Relaxed structures from a DFT study of P on Te's site at the intrinsic stacking fault on (111) in ZnTe (F-43m)

They can include metastable forms and reference structures, such as a clean host or a free molecule. Learned potentials proposed many of the starting structures, and made any amorphous part.

A guest at one site (PTe95Zn96, charge -1), relaxed in r2SCAN:
192
Lattice="12.9704 -7.4884 0 0 14.9769 0 0 0 28.2747" pbc="T T T"
Te 6.491 -3.748 2.637
Te 10.81 -3.745 2.637
Te 0.001 -0.001 2.636
Te 4.324 -0.001 2.636
Te 8.648 -0.001 2.632
Te 2.162 3.743 2.636
Te 6.482 3.741 2.637
Te 10.809 3.744 2.637
Te 0.001 7.493 2.637
Te 4.324 7.488 2.632
Te 8.648 7.487 2.637
Te 2.163 11.233 2.637
Zn 8.652 -4.995 3.537
Zn 2.162 -1.248 3.533
Zn 6.487 -1.25 3.525
Zn 10.81 -1.247 3.525
Zn 0.001 2.495 3.533
Zn 4.32 2.493 3.536
Zn 8.647 2.495 3.526
Zn 2.162 6.241 3.525
Zn 6.485 6.239 3.525
Zn 10.81 6.24 3.533
Zn 0.001 9.989 3.536
Zn 4.326 9.984 3.525
Te 8.659 -4.999 6.18
Te 6.487 -1.251 6.167
Te 2.16 -1.247 6.174
Te 10.81 -1.246 6.167
Te 0 2.493 6.174
Te 4.313 2.489 6.18
Te 8.645 2.496 6.168
Te 2.161 6.242 6.167
Te 6.484 6.238 6.167
Te 10.811 6.241 6.174
Te 0.001 9.997 6.18
Te 4.326 9.984 6.167
Zn 10.822 -6.248 7.099
Zn 4.322 -2.495 7.062
Zn 8.649 -2.499 7.06
Zn 2.15 1.241 7.099
Zn 6.483 1.247 7.06
Zn 10.81 1.251 7.06
Zn 0 4.99 7.062
Zn 4.322 4.99 7.06
Zn 8.649 4.993 7.062
Zn 2.161 8.739 7.06
Zn 6.489 8.736 7.06
Zn 0 12.495 7.099
Te 10.849 -6.265 9.733
Te 4.32 -2.495 9.698
Te 8.653 -2.499 9.7
Te 2.12 1.224 9.733
Te 6.48 1.243 9.7
Te 10.808 1.255 9.7
Te 0 4.988 9.698
Te 4.317 4.99 9.7
Te 8.65 4.994 9.698
Te 2.162 8.743 9.7
Te 6.491 8.732 9.7
Te 0 12.529 9.733
Zn 10.811 -3.765 10.598
Zn 6.484 -3.743 10.58
Zn 4.305 0.008 10.598
Zn 8.647 0 10.588
Zn 2.159 3.723 10.597
Zn 6.487 3.745 10.58
Zn 10.826 3.757 10.598
Zn 0 7.486 10.58
Zn 4.323 7.489 10.587
Zn 8.666 7.496 10.598
Zn 2.145 11.245 10.597
Zn -0.001 0.001 10.913
Te 10.825 -3.8 13.244
Te 6.489 -3.747 13.233
P 0 0 13.24
Te 4.266 0.013 13.244
Te 8.647 0 13.241
Te 2.144 3.689 13.243
Te 6.48 3.741 13.233
Te 10.847 3.787 13.244
Te 0 7.493 13.233
Te 4.323 7.488 13.241
Te 8.702 7.501 13.244
Te 2.122 11.275 13.243
Zn 11.073 -6.393 14.016
Zn 1.896 1.096 14.016
Zn -0.001 12.786 14.015
Zn 4.313 -2.49 14.09
Zn 8.675 -2.519 14.106
Zn 6.45 1.233 14.106
Zn 10.813 1.285 14.106
Zn -0.001 4.981 14.09
Zn 4.294 4.969 14.106
Zn 8.656 4.998 14.09
Zn 6.518 8.722 14.106
Zn 2.156 8.773 14.106
Te 10.831 -6.253 16.727
Te 2.14 1.235 16.727
Te 0 12.507 16.726
Te 4.324 -2.497 16.762
Te 8.654 -2.5 16.771
Te 6.478 1.244 16.771
Te 10.809 1.257 16.771
Te 0 4.993 16.762
Te 4.316 4.988 16.771
Te 8.646 4.991 16.763
Te 2.162 8.745 16.771
Te 6.493 8.733 16.771
Zn 10.818 -3.773 17.631
Zn 6.484 -3.743 17.644
Zn 4.295 0.006 17.631
Zn 8.647 0 17.645
Zn 2.153 3.716 17.631
Zn 6.486 3.745 17.645
Zn 10.829 3.767 17.631
Zn 0 7.487 17.644
Zn 4.324 7.489 17.645
Zn 8.677 7.495 17.631
Zn 2.141 11.255 17.631
Zn 0 0 17.666
Te 6.486 -3.745 20.302
Te 10.811 -3.749 20.294
Te 0 0 20.319
Te 4.318 0 20.294
Te 8.647 0 20.302
Te 2.159 3.74 20.294
Te 6.485 3.743 20.302
Te 10.811 3.749 20.294
Te 0 7.489 20.302
Te 4.324 7.488 20.302
Te 8.652 7.488 20.294
Te 2.159 11.237 20.294
Zn 8.651 -4.994 21.179
Zn 10.81 -1.253 21.177
Zn 2.162 -1.248 21.187
Zn 6.481 -1.246 21.177
Zn 0 2.496 21.187
Zn 4.32 2.494 21.179
Zn 8.652 2.499 21.177
Zn 2.162 6.235 21.177
Zn 6.491 6.242 21.177
Zn 10.809 6.241 21.188
Zn 0 9.988 21.179
Zn 4.32 9.988 21.177
Te 8.649 -4.993 23.835
Te 2.165 -1.25 23.843
Te 6.486 -1.248 23.834
Te 10.81 -1.249 23.835
Te 0.001 2.498 23.843
Te 4.324 2.495 23.835
Te 8.648 2.497 23.835
Te 2.163 6.24 23.834
Te 6.487 6.24 23.834
Te 10.808 6.239 23.843
Te 0.001 9.985 23.835
Te 4.324 9.985 23.834
Zn 10.81 -6.24 24.724
Zn 4.326 -2.497 24.725
Zn 8.648 -2.497 24.72
Zn 2.163 1.248 24.724
Zn 6.486 1.248 24.72
Zn 10.81 1.248 24.72
Zn 0.001 4.994 24.725
Zn 4.325 4.992 24.72
Zn 8.647 4.991 24.725
Zn 2.163 8.736 24.72
Zn 6.486 8.736 24.72
Zn 0.001 12.48 24.724
Te 10.81 -6.241 27.376
Te 4.327 -2.498 27.376
Te 8.649 -2.497 27.372
Te 2.163 1.248 27.376
Te 6.486 1.247 27.372
Te 10.81 1.248 27.372
Te 0.001 4.994 27.377
Te 4.324 4.991 27.372
Te 8.646 4.991 27.377
Te 2.163 8.737 27.372
Te 6.487 8.736 27.372
Te 0.001 12.48 27.376
Zn 6.489 -3.746 28.264
Zn 10.81 -3.744 28.264
Zn 0.001 -0.001 28.265
Zn 4.325 -0.001 28.264
Zn 8.648 0 28.26
Zn 2.163 3.744 28.264
Zn 6.484 3.742 28.265
Zn 10.81 3.744 28.264
Zn 0.001 7.491 28.264
Zn 4.325 7.488 28.26
Zn 8.648 7.488 28.264
Zn 2.163 11.232 28.264

A guest at one site (PTe95Zn96, charge -1), relaxed in r2SCAN:
192
Lattice="12.9704 -7.4884 0 0 14.9769 0 0 0 28.2747" pbc="T T T"
Te 6.487 -3.744 2.63
Te 10.809 -3.743 2.628
Te 0.001 0 2.63
Te 4.325 0 2.63
Te 8.648 0 2.63
Te 2.163 3.745 2.63
Te 6.487 3.745 2.627
Te 10.809 3.745 2.63
Te 0.001 7.49 2.63
Te 4.324 7.49 2.63
Te 8.648 7.488 2.63
Te 2.163 11.233 2.628
Zn 8.649 -4.992 3.52
Zn 2.163 -1.248 3.518
Zn 6.486 -1.247 3.519
Zn 10.811 -1.248 3.52
Zn 0.001 2.497 3.518
Zn 4.325 2.497 3.518
Zn 8.647 2.496 3.519
Zn 2.163 6.241 3.519
Zn 6.485 6.24 3.52
Zn 10.81 6.241 3.52
Zn 0.001 9.986 3.52
Zn 4.325 9.986 3.52
Te 8.65 -4.993 6.167
Te 2.163 -1.247 6.165
Te 6.486 -1.247 6.166
Te 10.812 -1.248 6.167
Te 0.001 2.497 6.165
Te 4.324 2.497 6.165
Te 8.646 2.496 6.167
Te 2.163 6.241 6.166
Te 6.484 6.24 6.167
Te 10.81 6.241 6.166
Te 0.001 9.988 6.167
Te 4.325 9.988 6.167
Zn 10.813 -6.241 7.064
Zn 4.324 -2.492 7.063
Zn 8.648 -2.496 7.057
Zn 2.163 1.249 7.06
Zn 6.483 1.248 7.063
Zn 10.809 1.249 7.057
Zn 0.004 4.991 7.063
Zn 4.322 4.991 7.063
Zn 8.648 4.993 7.057
Zn 2.163 8.738 7.057
Zn 6.486 8.737 7.057
Zn 0.001 12.485 7.064
Te 10.817 -6.243 9.706
Te 4.322 -2.487 9.705
Te 8.647 -2.495 9.699
Te 2.163 1.249 9.699
Te 6.477 1.246 9.705
Te 10.809 1.249 9.699
Te 0.007 4.988 9.705
Te 4.317 4.988 9.705
Te 8.647 4.993 9.699
Te 2.162 8.737 9.698
Te 6.486 8.737 9.699
Te 0.002 12.49 9.706
Zn 6.482 -3.741 10.596
Zn 10.81 -3.744 10.598
Zn 0.013 0.008 10.631
Zn 4.313 0.007 10.633
Zn 8.644 0.003 10.596
Zn 2.162 3.732 10.633
Zn 6.485 3.745 10.598
Zn 10.812 3.747 10.596
Zn 0.001 7.486 10.596
Zn 4.324 7.485 10.596
Zn 8.651 7.491 10.596
Zn 2.162 11.234 10.598
Te 6.478 -3.742 13.244
Te 10.811 -3.746 13.244
Te 8.64 0.003 13.244
Te 12.969 -0.007 13.244
Te 6.481 3.742 13.243
Te 10.814 3.747 13.244
Te 4.322 7.482 13.244
Te 8.652 7.492 13.245
Te 2.161 11.236 13.244
Te 0.038 0.022 13.274
Te 4.282 0.023 13.274
Te 2.161 3.697 13.275
Zn 10.827 -6.248 14.148
Zn 4.32 -2.476 14.147
Zn 8.648 -2.498 14.132
Zn 6.465 1.239 14.146
Zn 10.807 1.248 14.135
Zn 0.016 4.98 14.147
Zn 4.306 4.98 14.146
Zn 8.644 4.991 14.131
Zn 2.16 8.739 14.132
Zn 6.484 8.736 14.135
Zn 0.002 12.5 14.148
Zn 2.158 1.246 14.452
Te 10.865 -6.253 16.792
Te 8.642 -2.495 16.783
Te 4.306 -2.441 16.792
P 2.161 1.247 16.78
Te 6.429 1.236 16.791
Te 10.807 1.247 16.787
Te 0.038 4.95 16.791
Te 4.284 4.949 16.791
Te 8.65 4.994 16.783
Te 2.161 8.732 16.783
Te 6.484 8.736 16.787
Te 0.017 12.535 16.792
Zn 10.819 -3.75 17.637
Zn 6.454 -3.723 17.648
Zn 8.612 0.014 17.648
Zn 0.265 0.153 17.556
Zn 4.059 0.154 17.553
Zn 2.161 3.438 17.552
Zn 6.475 3.739 17.637
Zn 10.838 3.765 17.647
Zn 0.003 7.451 17.648
Zn 4.318 7.451 17.648
Zn 8.68 7.504 17.648
Zn 2.162 11.244 17.637
Te 6.481 -3.742 20.303
Te 10.815 -3.749 20.301
Te 0.017 0.009 20.253
Te 4.306 0.009 20.251
Te 8.641 0.001 20.303
Te 2.161 3.723 20.251
Te 6.477 3.739 20.3
Te 10.812 3.747 20.303
Te 0 7.483 20.303
Te 4.322 7.482 20.303
Te 8.651 7.489 20.303
Te 2.161 11.24 20.3
Zn 8.65 -4.987 21.173
Zn 10.805 -1.255 21.173
Zn 2.162 -1.223 21.17
Zn 6.454 -1.231 21.153
Zn 0.022 2.483 21.17
Zn 4.301 2.482 21.17
Zn 8.643 2.501 21.173
Zn 2.161 6.203 21.153
Zn 6.488 6.234 21.173
Zn 10.838 6.257 21.153
Zn 0.006 9.984 21.173
Zn 4.316 9.984 21.173
Te 8.647 -4.992 23.833
Te 2.162 -1.247 23.831
Te 6.479 -1.245 23.819
Te 10.808 -1.249 23.833
Te 0.002 2.495 23.831
Te 4.322 2.495 23.831
Te 8.647 2.497 23.832
Te 2.162 6.232 23.819
Te 6.486 6.24 23.832
Te 10.815 6.243 23.819
Te 0.001 9.983 23.833
Te 4.323 9.983 23.833
Zn 10.812 -6.241 24.71
Zn 4.322 -2.494 24.71
Zn 8.64 -2.493 24.707
Zn 2.162 1.247 24.714
Zn 6.482 1.248 24.71
Zn 10.809 1.248 24.712
Zn 0.001 4.989 24.71
Zn 4.322 4.989 24.71
Zn 8.654 4.996 24.706
Zn 2.162 8.728 24.706
Zn 6.485 8.736 24.712
Zn 0.002 12.483 24.71
Te 10.809 -6.241 27.367
Te 4.325 -2.496 27.367
Te 8.646 -2.495 27.364
Te 2.163 1.248 27.37
Te 6.486 1.248 27.367
Te 10.809 1.248 27.368
Te 0.001 4.993 27.367
Te 4.324 4.993 27.367
Te 8.65 4.993 27.364
Te 2.162 8.734 27.364
Te 6.486 8.736 27.368
Te 0 12.481 27.367
Zn 10.808 -3.744 28.25
Zn 6.487 3.745 28.25
Zn 2.163 11.231 28.25
Zn 6.486 -3.744 28.253
Zn 0.001 0 28.253
Zn 4.325 0 28.253
Zn 8.647 0 28.253
Zn 2.163 3.744 28.253
Zn 10.81 3.745 28.253
Zn 0.001 7.488 28.253
Zn 4.324 7.488 28.253
Zn 8.648 7.488 28.253

A guest at one site (PTe95Zn96, charge -1), relaxed in r2SCAN:
192
Lattice="12.9704 -7.4884 0 0 14.9769 0 0 0 28.2747" pbc="T T T"
Zn 10.813 -3.747 0.007
Zn 0.001 0.001 0.002
Zn 4.322 0.001 0.002
Zn 2.162 3.743 0.002
Zn 6.481 3.742 0.007
Zn 2.162 11.238 0.007
Te 6.487 -3.744 2.638
Te 0.003 0.002 2.644
Te 4.321 0.002 2.644
Te 8.647 -0.001 2.638
Te 2.162 3.741 2.644
Te 10.807 3.745 2.638
Te 0.001 7.49 2.638
Te 4.322 7.489 2.638
Te 8.647 7.487 2.638
Te 10.82 -3.75 2.65
Te 6.474 3.738 2.65
Te 2.162 11.246 2.65
Zn 8.649 -4.992 3.53
Zn 6.482 -1.246 3.534
Zn 10.81 -1.25 3.531
Zn 8.645 2.496 3.531
Zn 2.162 6.237 3.534
Zn 6.484 6.239 3.53
Zn 10.811 6.242 3.534
Zn 0.001 9.987 3.53
Zn 4.322 9.987 3.53
Zn 2.162 -1.234 3.569
Zn 0.012 2.489 3.569
Zn 4.312 2.489 3.569
Te 8.65 -4.993 6.17
Te 10.811 -1.25 6.17
Te 2.162 -1.2 6.204
Te 6.476 -1.242 6.171
Te 0.042 2.472 6.204
Te 4.282 2.472 6.204
Te 8.644 2.495 6.17
Te 2.162 6.229 6.171
Te 6.483 6.238 6.17
Te 10.819 6.246 6.171
Te 0.001 9.988 6.17
Te 4.323 9.988 6.17
Zn 8.638 -2.491 7.045
Zn 8.656 4.998 7.045
Zn 2.162 8.726 7.045
Zn 10.826 -6.223 7.063
Zn 12.965 -2.52 7.063
Zn 10.809 1.248 7.053
Zn 6.468 1.265 7.063
Zn 4.33 4.968 7.063
Zn 6.485 8.737 7.053
Zn 0.024 12.488 7.063
Zn 4.3 12.488 7.063
Zn 2.161 1.248 7.374
Te 10.864 -6.254 9.699
Te 8.644 -2.494 9.689
Te 4.308 -2.441 9.699
P 2.162 1.248 9.694
Te 6.429 1.234 9.699
Te 10.809 1.248 9.697
Te 0.04 4.951 9.699
Te 4.284 4.951 9.699
Te 8.65 4.994 9.689
Te 2.162 8.733 9.689
Te 6.485 8.737 9.697
Te 0.016 12.536 9.699
Zn 10.82 -3.751 10.541
Zn 0.264 0.152 10.463
Zn 4.06 0.152 10.464
Zn 2.161 3.44 10.463
Zn 6.474 3.738 10.541
Zn 2.162 11.247 10.541
Zn 6.457 -3.721 10.557
Zn 8.614 0.014 10.557
Zn 10.837 3.767 10.557
Zn 0.006 7.453 10.558
Zn 4.319 7.453 10.557
Zn 8.68 7.502 10.557
Te 6.479 -3.74 13.224
Te 10.808 -3.744 13.215
Te 0.022 0.013 13.178
Te 4.301 0.013 13.178
Te 8.64 0.004 13.224
Te 2.162 3.718 13.178
Te 6.486 3.745 13.215
Te 10.816 3.748 13.224
Te 0 7.481 13.224
Te 4.323 7.48 13.224
Te 8.654 7.492 13.224
Te 2.162 11.232 13.215
Zn 10.838 -6.247 14.088
Zn 4.315 -2.467 14.088
Zn 8.648 -2.497 14.103
Zn 2.162 1.248 14.122
Zn 6.456 1.241 14.088
Zn 10.809 1.248 14.104
Zn 0.021 4.97 14.088
Zn 4.303 4.97 14.088
Zn 8.646 4.992 14.102
Zn 2.162 8.738 14.103
Zn 6.485 8.736 14.103
Zn 0.009 12.51 14.089
Te 10.814 -6.242 16.761
Te 4.323 -2.491 16.761
Te 8.649 -2.497 16.769
Te 2.162 1.248 16.786
Te 6.481 1.246 16.761
Te 10.809 1.248 16.77
Te 0.005 4.989 16.761
Te 4.32 4.989 16.761
Te 8.646 4.992 16.769
Te 2.162 8.738 16.769
Te 6.486 8.737 16.77
Te 0.001 12.486 16.762
Zn 6.482 -3.741 17.65
Zn 10.814 -3.747 17.648
Zn 6.481 3.742 17.648
Zn 4.323 7.484 17.65
Zn 8.652 7.49 17.65
Zn 2.162 11.239 17.648
Zn 0.001 0.001 17.659
Zn 4.324 0 17.66
Zn 8.643 0.002 17.65
Zn 2.162 3.744 17.66
Zn 10.813 3.748 17.65
Zn 0.002 7.484 17.65
Te 6.485 -3.744 20.305
Te 10.81 -3.745 20.304
Te 4.325 -0.001 20.313
Te 8.647 0 20.305
Te 2.162 3.746 20.313
Te 6.484 3.744 20.304
Te 10.809 3.745 20.305
Te 0.001 7.488 20.305
Te 4.323 7.488 20.305
Te 8.648 7.488 20.305
Te 12.969 7.488 20.313
Te 2.162 11.234 20.304
Zn 8.648 -4.992 21.19
Zn 2.162 -1.248 21.194
Zn 6.487 -1.249 21.195
Zn 10.809 -1.249 21.19
Zn 0 2.496 21.194
Zn 4.324 2.496 21.194
Zn 8.647 2.497 21.19
Zn 2.162 6.242 21.195
Zn 6.486 6.24 21.189
Zn 10.808 6.24 21.195
Zn 0.001 9.985 21.19
Zn 4.323 9.985 21.19
Te 8.648 -4.992 23.842
Te 2.162 -1.248 23.845
Te 6.487 -1.249 23.847
Te 10.809 -1.248 23.842
Te 0 2.496 23.845
Te 4.324 2.496 23.845
Te 8.646 2.496 23.842
Te 2.162 6.243 23.847
Te 6.485 6.24 23.842
Te 10.807 6.239 23.847
Te 0 9.985 23.842
Te 4.323 9.985 23.842
Zn 10.809 -6.24 24.734
Zn 4.324 -2.496 24.734
Zn 8.65 -2.498 24.735
Zn 2.162 1.248 24.734
Zn 6.486 1.248 24.734
Zn 10.809 1.248 24.73
Zn 0 4.993 24.734
Zn 4.324 4.993 24.734
Zn 8.645 4.991 24.735
Zn 2.162 8.74 24.735
Zn 6.485 8.737 24.73
Zn 0 12.481 24.734
Te 10.809 -6.241 27.381
Te 4.324 -2.495 27.381
Te 8.651 -2.499 27.382
Te 2.162 1.248 27.38
Te 6.485 1.248 27.381
Te 10.809 1.248 27.377
Te 0.001 4.992 27.381
Te 4.323 4.992 27.381
Te 8.643 4.99 27.382
Te 2.162 8.742 27.382
Te 6.485 8.737 27.377
Te 0 12.482 27.381
Zn 6.486 -3.744 28.271
Zn 8.647 -0.001 28.271
Zn 10.808 3.744 28.271
Zn 0.001 7.489 28.271
Zn 4.323 7.489 28.271
Zn 8.647 7.488 28.27

A guest at one site (PTe95Zn96, charge -1), relaxed in r2SCAN:
192
Lattice="12.9704 -7.4884 0 0 14.9769 0 0 0 28.2747" pbc="T T T"
Zn 10.801 -3.767 0.003
Zn 4.305 0.018 0.003
Zn 2.167 3.722 0.003
Zn 10.832 3.752 0.003
Zn 8.664 7.507 0.004
Zn 2.137 11.24 0.004
Zn 0 0.001 0.309
P 12.969 -7.487 2.629
Te 10.847 -3.785 2.64
Te 6.482 -3.742 2.631
Te 4.267 -0.013 2.64
Te 8.646 0.001 2.636
Te 2.122 3.703 2.64
Te 6.487 3.747 2.631
Te 10.825 3.799 2.64
Te -0.001 7.485 2.631
Te 4.322 7.489 2.636
Te 8.702 7.476 2.64
Te 2.145 11.288 2.64
Zn 1.897 -1.095 3.395
Zn 0 2.193 3.396
Zn 11.072 6.392 3.396
Zn 8.658 -4.999 3.482
Zn 10.812 -1.283 3.492
Zn 6.451 -1.233 3.492
Zn 4.312 2.49 3.481
Zn 8.675 2.519 3.493
Zn 2.157 6.204 3.492
Zn 6.518 6.256 3.492
Zn 0 9.998 3.481
Zn 4.294 10.007 3.492
Te 8.654 -4.996 6.147
Te 10.81 -1.253 6.149
Te 2.145 -1.238 6.096
Te 6.48 -1.247 6.149
Te 0 2.475 6.097
Te 4.316 2.492 6.146
Te 8.651 2.499 6.149
Te 2.16 6.235 6.149
Te 6.49 6.242 6.149
Te 10.826 6.25 6.097
Te 0 9.993 6.146
Te 4.319 9.987 6.149
Zn 10.83 -6.253 7.015
Zn 4.293 -2.479 6.999
Zn 8.644 -2.502 7.02
Zn 2.14 1.235 7.015
Zn 10.815 1.248 7.019
Zn 6.482 1.254 7.019
Zn 0 4.956 6.999
Zn 4.327 4.987 7.019
Zn 8.678 5.01 6.999
Zn 2.155 8.736 7.019
Zn 6.489 8.742 7.02
Zn 0 12.507 7.015
Te 10.811 -6.241 9.676
Te 4.317 -2.493 9.665
Te 8.646 -2.497 9.678
Te 2.161 1.247 9.676
Te 6.486 1.249 9.678
Te 10.81 1.247 9.678
Te 0 4.985 9.665
Te 4.325 4.992 9.678
Te 8.654 4.996 9.665
Te 2.161 8.735 9.678
Te 6.486 8.737 9.679
Te 0.001 12.482 9.676
Zn 6.479 -3.74 10.557
Zn 10.811 -3.748 10.561
Zn 0.001 0 10.564
Zn 4.321 0 10.561
Zn 8.648 0 10.562
Zn 2.161 3.741 10.561
Zn 6.493 3.748 10.557
Zn 10.811 3.747 10.561
Zn 0.001 7.48 10.557
Zn 4.324 7.488 10.562
Zn 8.651 7.489 10.561
Zn 2.16 11.235 10.561
Te 6.484 -3.743 13.224
Te 10.81 -3.744 13.227
Te 0.001 0 13.23
Te 4.324 0 13.227
Te 8.648 0 13.228
Te 2.163 3.745 13.227
Te 6.488 3.746 13.224
Te 10.809 3.745 13.227
Te 0.001 7.486 13.224
Te 4.324 7.489 13.228
Te 8.648 7.489 13.227
Te 2.163 11.233 13.227
Zn 10.809 -6.24 14.122
Zn 4.324 -2.495 14.123
Zn 8.647 -2.497 14.12
Zn 2.163 1.249 14.122
Zn 6.486 1.25 14.12
Zn 10.811 1.248 14.12
Zn 0.001 4.992 14.123
Zn 4.325 4.992 14.12
Zn 8.648 4.993 14.123
Zn 2.161 8.737 14.12
Zn 6.486 8.738 14.12
Zn 0.001 12.481 14.122
Te 10.809 -6.239 16.781
Te 4.325 -2.495 16.782
Te 8.648 -2.495 16.78
Te 2.163 1.249 16.781
Te 6.486 1.25 16.78
Te 10.81 1.25 16.78
Te 0.001 4.994 16.783
Te 4.324 4.993 16.78
Te 8.647 4.993 16.783
Te 2.162 8.738 16.78
Te 6.487 8.738 16.78
Te 0.001 12.482 16.781
Zn 6.487 -3.743 17.676
Zn 10.81 -3.743 17.676
Zn 0.001 0.001 17.675
Zn 4.324 0.002 17.675
Zn 8.648 0.002 17.672
Zn 2.163 3.745 17.675
Zn 6.485 3.745 17.676
Zn 10.81 3.746 17.675
Zn 0.001 7.491 17.676
Zn 4.324 7.49 17.672
Zn 8.648 7.49 17.676
Zn 2.163 11.234 17.675
Te 6.489 -3.745 20.322
Te 10.81 -3.743 20.321
Te 0 0.002 20.32
Te 4.323 0.001 20.321
Te 8.647 0.002 20.317
Te 2.161 3.746 20.321
Te 6.482 3.744 20.322
Te 10.809 3.747 20.321
Te 0 7.495 20.322
Te 4.324 7.49 20.317
Te 8.648 7.49 20.321
Te 2.162 11.235 20.321
Zn 8.651 -4.993 21.22
Zn 2.161 -1.246 21.216
Zn 6.486 -1.247 21.21
Zn 10.809 -1.246 21.21
Zn 0 2.497 21.217
Zn 4.32 2.496 21.22
Zn 8.647 2.498 21.211
Zn 2.162 6.243 21.21
Zn 6.485 6.242 21.211
Zn 10.81 6.243 21.217
Zn 0 9.991 21.22
Zn 4.324 9.987 21.21
Te 8.657 -4.997 23.864
Te 2.159 -1.245 23.858
Te 6.485 -1.248 23.853
Te 10.809 -1.246 23.853
Te -0.001 2.495 23.858
Te 4.312 2.492 23.864
Te 8.645 2.499 23.853
Te 2.16 6.243 23.853
Te 6.485 6.241 23.853
Te 10.811 6.244 23.858
Te -0.001 9.999 23.864
Te 4.324 9.987 23.852
Zn 4.32 -2.493 24.749
Zn 8.647 -2.496 24.745
Zn 6.483 1.25 24.745
Zn 10.81 1.252 24.745
Zn -0.001 4.991 24.749
Zn 4.322 4.992 24.745
Zn 8.649 4.996 24.75
Zn 2.16 8.74 24.745
Zn 6.487 8.738 24.745
Zn 10.819 -6.245 24.782
Zn 2.15 1.243 24.782
Zn 0 12.496 24.782
Te 10.849 -6.263 27.417
Te 4.313 -2.49 27.386
Te 8.648 -2.497 27.385
Te 12.969 -2.506 27.386
Te 2.12 1.226 27.417
Te 6.481 1.249 27.384
Te 10.809 1.252 27.384
Te 4.321 4.991 27.385
Te 8.655 4.999 27.387
Te 2.16 8.74 27.384
Te 6.487 8.737 27.384
Te -0.001 12.529 27.417
Zn 6.475 -3.738 28.261
Zn 8.646 0.001 28.266
Zn 6.493 3.75 28.261
Zn -0.001 7.479 28.261
Zn 4.323 7.49 28.266
